Relaxed structures from a DFT study of an adlayer of CH on Ni-terminated δ-Ni2Si(100) (axes b < a < c)

They can include metastable forms and reference structures, such as a clean host or a free molecule. Learned potentials proposed many of the starting structures, and made any amorphous part.

A slab (8 C, 8 H, 48 Ni and 24 Si atoms), relaxed in rev-vdW-DF2 with the first 32 atoms held:
88
Lattice="10.2355 0 0 -0.551 10.2207 0 0 0 22.5" pbc="T T F"
Ni 0.311 1.679 6
Ni 7.85 4.234 6
Ni 5.154 6.789 6
Ni 2.457 9.344 6
Ni 4.737 0.949 6.646
Ni 2.041 3.504 6.646
Ni 9.58 6.059 6.646
Ni 6.883 8.614 6.646
Si 9.008 0.055 6.872
Si 6.311 2.61 6.872
Si 3.615 5.165 6.872
Si 0.918 7.72 6.872
Si 2.542 1.332 7.232
Si -0.155 3.887 7.232
Si 7.384 6.443 7.232
Si 4.687 8.998 7.232
Ni 8.507 2.226 7.459
Ni 5.81 4.782 7.459
Ni 3.114 7.337 7.459
Ni 0.417 9.892 7.459
Ni 6.777 0.401 8.104
Ni 4.081 2.956 8.104
Ni 1.384 5.511 8.104
Ni 8.923 8.067 8.104
Ni 0.762 2.154 8.508
Ni 8.3 4.709 8.508
Ni 5.604 7.264 8.508
Ni 2.907 9.819 8.508
Ni 9.268 0.329 9.154
Ni 6.571 2.884 9.154
Ni 3.874 5.439 9.154
Ni 1.178 7.994 9.154
Si 5 1.238 9.335
Si 9.851 6.333 9.32
Si 7.154 8.91 9.381
Si 2.313 3.797 9.479
Si 0.676 10.112 9.742
Si 8.736 2.498 9.751
Si 6.032 5.022 9.774
Ni 7.638 6.724 9.847
Si 3.341 7.554 9.774
Ni 4.947 9.265 9.841
Ni 2.794 1.603 9.888
Ni 0.11 4.16 9.946
Ni 7.194 0.857 10.579
Ni 9.303 8.566 10.57
Ni 4.437 3.475 10.698
Ni 1.921 5.869 10.703
Ni 7.993 4.416 11.013
Ni 5.265 6.922 11.013
Ni 2.597 9.413 10.979
Ni 0.283 1.573 11.053
Ni 4.752 0.991 11.585
Ni 9.701 6.243 11.575
Ni 6.934 8.665 11.676
Ni 1.825 3.355 11.854
Si 2.509 1.196 12.125
Ni 8.459 2.242 12.147
Si 7.453 6.511 12.117
Si 4.734 9.036 12.103
Si 9.046 0.057 12.183
Si 9.908 4.116 12.239
Ni 5.914 4.882 12.196
Ni 0.474 9.752 12.175
Ni 3.201 7.411 12.254
Si 3.49 4.992 12.396
Si 6.129 2.533 12.516
Si 0.888 7.586 12.743
C 0.146 2.436 12.8
C 4.714 6.296 12.846
C 7.433 3.795 12.857
C 2.118 8.942 12.918
Ni 6.645 0.272 13.094
Ni 3.833 2.673 13.159
Ni 1.23 5.393 13.228
Ni 8.805 7.947 13.156
C 2.552 4.009 13.648
C 7.614 9.412 13.561
C 5.218 1.448 13.688
H 0.401 2.037 13.784
H 7.78 4.133 13.843
C -0.186 6.592 13.826
H 5.069 6.668 13.815
H 2.527 9.395 13.828
H 4.855 0.991 14.618
H 2.166 3.727 14.638
H 7.467 9.286 14.646
H 9.584 6.129 14.701

A slab (8 C, 8 H, 48 Ni and 24 Si atoms), relaxed in rev-vdW-DF2 with the first 32 atoms held:
88
Lattice="10.2355 0 0 -0.551 10.2207 0 0 0 22.5" pbc="T T F"
Ni 0.311 1.679 6
Ni 7.85 4.234 6
Ni 5.154 6.789 6
Ni 2.457 9.344 6
Ni 4.737 0.949 6.646
Ni 2.041 3.504 6.646
Ni 9.58 6.059 6.646
Ni 6.883 8.614 6.646
Si 9.008 0.055 6.872
Si 6.311 2.61 6.872
Si 3.615 5.165 6.872
Si 0.918 7.72 6.872
Si 2.542 1.332 7.232
Si -0.155 3.887 7.232
Si 7.384 6.443 7.232
Si 4.687 8.998 7.232
Ni 8.507 2.226 7.459
Ni 5.81 4.782 7.459
Ni 3.114 7.337 7.459
Ni 0.417 9.892 7.459
Ni 6.777 0.401 8.104
Ni 4.081 2.956 8.104
Ni 1.384 5.511 8.104
Ni 8.923 8.067 8.104
Ni 0.762 2.154 8.508
Ni 8.3 4.709 8.508
Ni 5.604 7.264 8.508
Ni 2.907 9.819 8.508
Ni 9.268 0.329 9.154
Ni 6.571 2.884 9.154
Ni 3.874 5.439 9.154
Ni 1.178 7.994 9.154
Si 2.27 3.76 9.22
Si 9.852 6.322 9.419
Si 7.137 8.854 9.496
Si 4.961 1.236 9.555
Si 8.759 2.503 9.697
Si 0.724 10.177 9.712
Si 6.091 5.106 9.787
Si 3.405 7.671 9.77
Ni 7.691 6.693 9.945
Ni 4.953 9.307 9.915
Ni 2.774 1.65 9.952
Ni 0.117 4.173 9.956
Ni 4.52 3.436 10.516
Ni 1.816 6.09 10.537
Ni 9.44 8.434 10.537
Ni 7.277 0.794 10.581
Ni 0.346 1.79 10.882
Ni 8.065 4.23 11.111
Ni 2.712 9.659 11.124
Ni 5.506 7.116 11.157
Ni 2.143 3.629 11.477
Si 6.446 2.68 11.634
Si 3.786 5.396 11.597
Si 8.559 10.198 11.778
Ni 9.538 6.032 11.9
Si 1.042 7.784 12.028
Ni 0.526 9.93 12.012
Ni 5.907 4.755 12.231
Ni 3.286 7.446 12.224
Si 4.638 9.732 12.207
Si 0.008 3.937 12.308
Si 7.426 6.912 12.295
Ni 4.052 1.597 12.373
Ni 8.636 2.051 12.454
C 7.769 5.18 12.836
Ni 6.746 9.056 12.772
Si 1.58 1.899 12.857
C 5.013 8.043 12.921
C 2.632 0.345 12.97
Ni 1.515 5.635 12.999
Ni 9.104 8.256 13.024
Ni 6.427 1.112 13.201
C 5.347 2.829 13.27
Ni 3.753 3.905 13.253
C 8.178 0.405 13.489
C 3.298 5.745 13.521
C 0.154 6.904 13.471
C -0.002 2.633 13.623
H 8.025 4.783 13.827
H 5.141 7.616 13.924
H 2.331 10.014 13.886
H 5.646 2.907 14.344
H 3.764 6.141 14.436
H 8.679 0.329 14.469
H -0.077 6.884 14.552
H 9.953 2.695 14.684

A slab (10 C, 10 H, 48 Ni and 24 Si atoms), relaxed in rev-vdW-DF2 with the first 32 atoms held:
92
Lattice="10.2355 0 0 -0.551 10.2207 0 0 0 22.5" pbc="T T F"
Ni 0.311 1.679 6
Ni 7.85 4.234 6
Ni 5.154 6.789 6
Ni 2.457 9.344 6
Ni 4.737 0.949 6.646
Ni 2.041 3.504 6.646
Ni 9.58 6.059 6.646
Ni 6.883 8.614 6.646
Si 9.008 0.055 6.872
Si 6.311 2.61 6.872
Si 3.615 5.165 6.872
Si 0.918 7.72 6.872
Si 2.542 1.332 7.232
Si -0.155 3.887 7.232
Si 7.384 6.443 7.232
Si 4.687 8.998 7.232
Ni 8.507 2.226 7.459
Ni 5.81 4.782 7.459
Ni 3.114 7.337 7.459
Ni 0.417 9.892 7.459
Ni 6.777 0.401 8.104
Ni 4.081 2.956 8.104
Ni 1.384 5.511 8.104
Ni 8.923 8.067 8.104
Ni 0.762 2.154 8.508
Ni 8.3 4.709 8.508
Ni 5.604 7.264 8.508
Ni 2.907 9.819 8.508
Ni 9.268 0.329 9.154
Ni 6.571 2.884 9.154
Ni 3.874 5.439 9.154
Ni 1.178 7.994 9.154
Si 2.262 3.779 9.271
Si 9.811 6.319 9.414
Si 7.18 8.838 9.516
Si 4.942 1.229 9.594
Si 8.77 2.484 9.657
Si 3.374 7.672 9.749
Si 0.741 10.172 9.711
Si 6.098 5.084 9.751
Ni 4.989 9.281 9.824
Ni 2.755 1.657 9.942
Ni 0.086 4.175 9.97
Ni 7.671 6.705 10.107
Ni 4.473 3.46 10.498
Ni 9.538 8.397 10.549
Ni 1.7 6.146 10.607
Ni 7.232 0.737 10.657
Ni 0.303 1.799 10.944
Ni 7.932 4.092 11.085
Ni 5.383 6.964 11.099
Ni 2.886 9.784 11.069
Ni 2.066 3.569 11.522
Si 6.315 2.584 11.675
Si 3.638 5.363 11.661
Si 8.621 10.213 11.651
Ni 9.376 5.945 11.916
Ni 0.617 10.021 12.021
Ni 3.27 7.561 12.127
Si 4.885 9.876 12.13
Si -0.134 3.832 12.295
Ni 5.775 4.69 12.292
Si 0.932 7.728 12.25
Ni 4.05 1.763 12.358
Si 7.158 6.779 12.513
Ni 8.438 1.906 12.676
C 5.136 8.1 12.715
C 2.185 9.113 12.726
C 7.732 5.025 12.803
Ni 1.372 5.543 13.019
Ni 9.074 8.363 12.979
Si 1.241 1.787 13.121
Ni 6.985 9.586 13.194
C 5.27 3.043 13.342
Ni 3.547 3.928 13.443
C 3.165 5.824 13.506
C -0.044 6.784 13.534
Ni 6.185 1.311 13.554
C 9.931 2.659 13.741
H 2.487 9.407 13.739
H 7.973 4.595 13.785
H 5.117 7.777 13.764
C 2.881 2.154 13.858
C 7.55 7.921 13.93
C 7.88 0.9 14.175
H 5.555 2.991 14.436
H 3.614 6.333 14.372
H -0.303 6.498 14.561
H 9.758 2.969 14.782
H 3.162 1.916 14.898
H 7.425 7.674 14.995
H 8.41 0.906 15.141

A slab (10 C, 10 H, 48 Ni and 24 Si atoms), relaxed in rev-vdW-DF2 with the first 32 atoms held:
92
Lattice="10.2355 0 0 -0.551 10.2207 0 0 0 22.5" pbc="T T F"
Ni 0.311 1.679 6
Ni 7.85 4.234 6
Ni 5.154 6.789 6
Ni 2.457 9.344 6
Ni 4.737 0.949 6.646
Ni 2.041 3.504 6.646
Ni 9.58 6.059 6.646
Ni 6.883 8.614 6.646
Si 9.008 0.055 6.872
Si 6.311 2.61 6.872
Si 3.615 5.165 6.872
Si 0.918 7.72 6.872
Si 2.542 1.332 7.232
Si -0.155 3.887 7.232
Si 7.384 6.443 7.232
Si 4.687 8.998 7.232
Ni 8.507 2.226 7.459
Ni 5.81 4.782 7.459
Ni 3.114 7.337 7.459
Ni 0.417 9.892 7.459
Ni 6.777 0.401 8.104
Ni 4.081 2.956 8.104
Ni 1.384 5.511 8.104
Ni 8.923 8.067 8.104
Ni 0.762 2.154 8.508
Ni 8.3 4.709 8.508
Ni 5.604 7.264 8.508
Ni 2.907 9.819 8.508
Ni 9.268 0.329 9.154
Ni 6.571 2.884 9.154
Ni 3.874 5.439 9.154
Ni 1.178 7.994 9.154
Si 2.268 3.759 9.16
Si 9.81 6.346 9.425
Si 7.181 8.857 9.489
Si 4.956 1.207 9.59
Si 8.753 2.483 9.675
Si 6.118 5.045 9.737
Si 0.757 10.174 9.704
Si 3.359 7.707 9.784
Ni 0.074 4.181 9.908
Ni 5 9.278 9.871
Ni 2.761 1.661 9.96
Ni 7.666 6.729 10.075
Ni 1.717 6.105 10.527
Ni 9.491 8.467 10.55
Ni 4.542 3.349 10.577
Ni 7.264 0.756 10.701
Ni 0.351 1.827 10.9
Ni 5.347 6.848 10.993
Ni 7.966 4.127 11.121
Ni 3.016 9.877 11.254
Ni 2.054 3.698 11.375
Si 3.67 5.322 11.601
Si 9.233 0.083 11.693
Si 6.403 2.541 11.822
Ni 9.373 6.037 11.882
Ni 0.709 9.985 11.975
Ni 3.178 7.414 12.143
Si -0.079 3.924 12.24
Si 0.939 7.775 12.16
Si 5.078 9.48 12.173
Ni 5.815 4.665 12.297
Si 7.159 6.911 12.43
Ni 8.733 2.057 12.719
C 4.993 7.711 12.7
C 7.71 5.172 12.807
Ni 4.46 1.531 12.942
Si 1.761 2.016 12.868
C 2.797 0.439 12.992
Ni 1.367 5.617 12.964
Ni 9.128 8.499 13.039
Ni 3.591 3.832 13.255
C 3.145 5.715 13.487
C -0.055 6.869 13.493
Ni 7.195 9.951 13.486
C 5.357 3.196 13.58
C 0.165 2.729 13.667
H 5.129 7.376 13.737
C 5.687 0.146 13.812
H 7.974 4.772 13.798
C 7.507 8.113 13.844
H 2.357 10.075 13.918
Ni 6.613 1.764 14.018
C 8.352 1.282 14.363
H 3.57 6.107 14.422
H -0.292 6.579 14.526
H 5.744 3.389 14.633
H 0.049 2.971 14.733
H 4.688 9.825 14.662
H 7.297 7.758 14.869
H 8.944 1.231 15.288

A slab (10 C, 10 H, 48 Ni and 24 Si atoms), relaxed in rev-vdW-DF2 with the first 32 atoms held:
92
Lattice="10.2355 0 0 -0.551 10.2207 0 0 0 22.5" pbc="T T F"
Ni 0.311 1.679 6
Ni 7.85 4.234 6
Ni 5.154 6.789 6
Ni 2.457 9.344 6
Ni 4.737 0.949 6.646
Ni 2.041 3.504 6.646
Ni 9.58 6.059 6.646
Ni 6.883 8.614 6.646
Si 9.008 0.055 6.872
Si 6.311 2.61 6.872
Si 3.615 5.165 6.872
Si 0.918 7.72 6.872
Si 2.542 1.332 7.232
Si -0.155 3.887 7.232
Si 7.384 6.443 7.232
Si 4.687 8.998 7.232
Ni 8.507 2.226 7.459
Ni 5.81 4.782 7.459
Ni 3.114 7.337 7.459
Ni 0.417 9.892 7.459
Ni 6.777 0.401 8.104
Ni 4.081 2.956 8.104
Ni 1.384 5.511 8.104
Ni 8.923 8.067 8.104
Ni 0.762 2.154 8.508
Ni 8.3 4.709 8.508
Ni 5.604 7.264 8.508
Ni 2.907 9.819 8.508
Ni 9.268 0.329 9.154
Ni 6.571 2.884 9.154
Ni 3.874 5.439 9.154
Ni 1.178 7.994 9.154
Si 2.248 3.736 9.105
Si 9.846 6.301 9.446
Si 4.961 1.22 9.544
Si 7.172 8.836 9.536
Si 6.08 5.13 9.693
Si 0.728 10.203 9.713
Si 8.8 2.487 9.771
Si 3.381 7.658 9.763
Ni 4.978 9.27 9.846
Ni 2.793 1.655 9.958
Ni 0.124 4.136 10.016
Ni 7.679 6.686 10.026
Ni 4.545 3.49 10.428
Ni 9.419 8.427 10.497
Ni 7.244 0.737 10.584
Ni 1.758 6.143 10.588
Ni 2.795 9.671 11.024
Ni 7.843 4.308 11.05
Ni 0.46 1.82 11.248
Ni 5.447 7.073 11.173
Ni 2.254 3.715 11.306
Si 6.338 2.725 11.601
Si 3.755 5.421 11.573
Si 8.52 10.21 11.834
Ni 9.597 5.808 11.875
Ni 0.495 9.777 11.962
Si 4.74 9.809 12.108
Ni 4.235 1.727 12.215
Ni 8.476 2.227 12.273
Si 7.34 6.415 12.315
Ni 3.29 7.504 12.295
Si 0.962 7.622 12.274
Ni 5.719 4.765 12.398
Si 0.27 3.727 12.565
C 2.136 9.108 12.722
C 8.734 4.17 12.811
C 5.09 8.142 12.873
Ni 9.063 8.129 12.956
Ni 6.826 9.104 13.042
C 0.932 1.014 13.098
Si 2.28 2.197 13.135
Ni 1.707 5.57 13.063
Ni 6.418 1.185 13.196
C 5.362 2.968 13.325
Ni 3.672 3.976 13.424
C 8.179 0.624 13.468
C 3.49 5.882 13.548
C 0.015 6.665 13.55
H 2.407 9.464 13.726
H 8.255 4.373 13.779
C 7.555 7.468 13.801
H 5.086 7.736 13.891
H 0.264 1.024 13.965
C 1.559 3.747 13.977
H 8.701 0.666 14.438
H 5.727 2.894 14.378
H -0.261 6.267 14.531
H 3.916 6.262 14.487
H 7.368 7.231 14.858
H 1.336 3.834 15.05

A slab (48 Ni and 24 Si atoms), relaxed in rev-vdW-DF2 with the first 32 atoms held:
72
Lattice="10.2355 0 0 -0.551 10.2207 0 0 0 22.5" pbc="T T F"
Ni 0.311 1.679 6
Ni 7.85 4.234 6
Ni 5.154 6.789 6
Ni 2.457 9.344 6
Ni 4.737 0.949 6.646
Ni 2.041 3.504 6.646
Ni 9.58 6.059 6.646
Ni 6.883 8.614 6.646
Si 9.008 0.055 6.872
Si 6.311 2.61 6.872
Si 3.615 5.165 6.872
Si 0.918 7.72 6.872
Si 2.542 1.332 7.232
Si -0.155 3.887 7.232
Si 7.384 6.443 7.232
Si 4.687 8.998 7.232
Ni 8.507 2.226 7.459
Ni 5.81 4.782 7.459
Ni 3.114 7.337 7.459
Ni 0.417 9.892 7.459
Ni 6.777 0.401 8.104
Ni 4.081 2.956 8.104
Ni 1.384 5.511 8.104
Ni 8.923 8.067 8.104
Ni 0.762 2.154 8.508
Ni 8.3 4.709 8.508
Ni 5.604 7.264 8.508
Ni 2.907 9.819 8.508
Ni 9.268 0.329 9.154
Ni 6.571 2.884 9.154
Ni 3.874 5.439 9.154
Ni 1.178 7.994 9.154
Si 4.998 1.223 9.345
Si 2.301 3.779 9.346
Si 9.84 6.334 9.347
Si 7.144 8.889 9.345
Si 8.732 2.464 9.789
Si 6.035 5.02 9.789
Si 3.338 7.575 9.789
Si 0.642 10.129 9.789
Ni 2.775 1.578 9.926
Ni 0.078 4.133 9.926
Ni 7.617 6.689 9.927
Ni 4.919 9.243 9.926
Ni 7.194 0.839 10.537
Ni 4.497 3.395 10.538
Ni 1.801 5.951 10.539
Ni 9.341 8.506 10.539
Ni 0.349 1.717 11.044
Ni 7.886 4.273 11.043
Ni 5.188 6.828 11.045
Ni 2.494 9.385 11.045
Ni 4.713 0.923 11.574
Ni 2.016 3.477 11.575
Ni 9.553 6.031 11.577
Ni 6.856 8.587 11.574
Ni 8.475 2.193 12.21
Ni 5.778 4.748 12.211
Ni 3.08 7.305 12.213
Ni 0.385 9.858 12.214
Si 2.522 1.31 12.255
Si 6.238 2.534 12.283
Si -0.175 3.865 12.256
Si 3.542 5.089 12.281
Si 7.362 6.421 12.256
Si 0.843 7.643 12.282
Si 4.666 8.977 12.255
Si 8.383 10.198 12.28
Ni 6.734 0.354 12.901
Ni 4.036 2.912 12.901
Ni 1.341 5.465 12.902
Ni 8.878 8.021 12.901
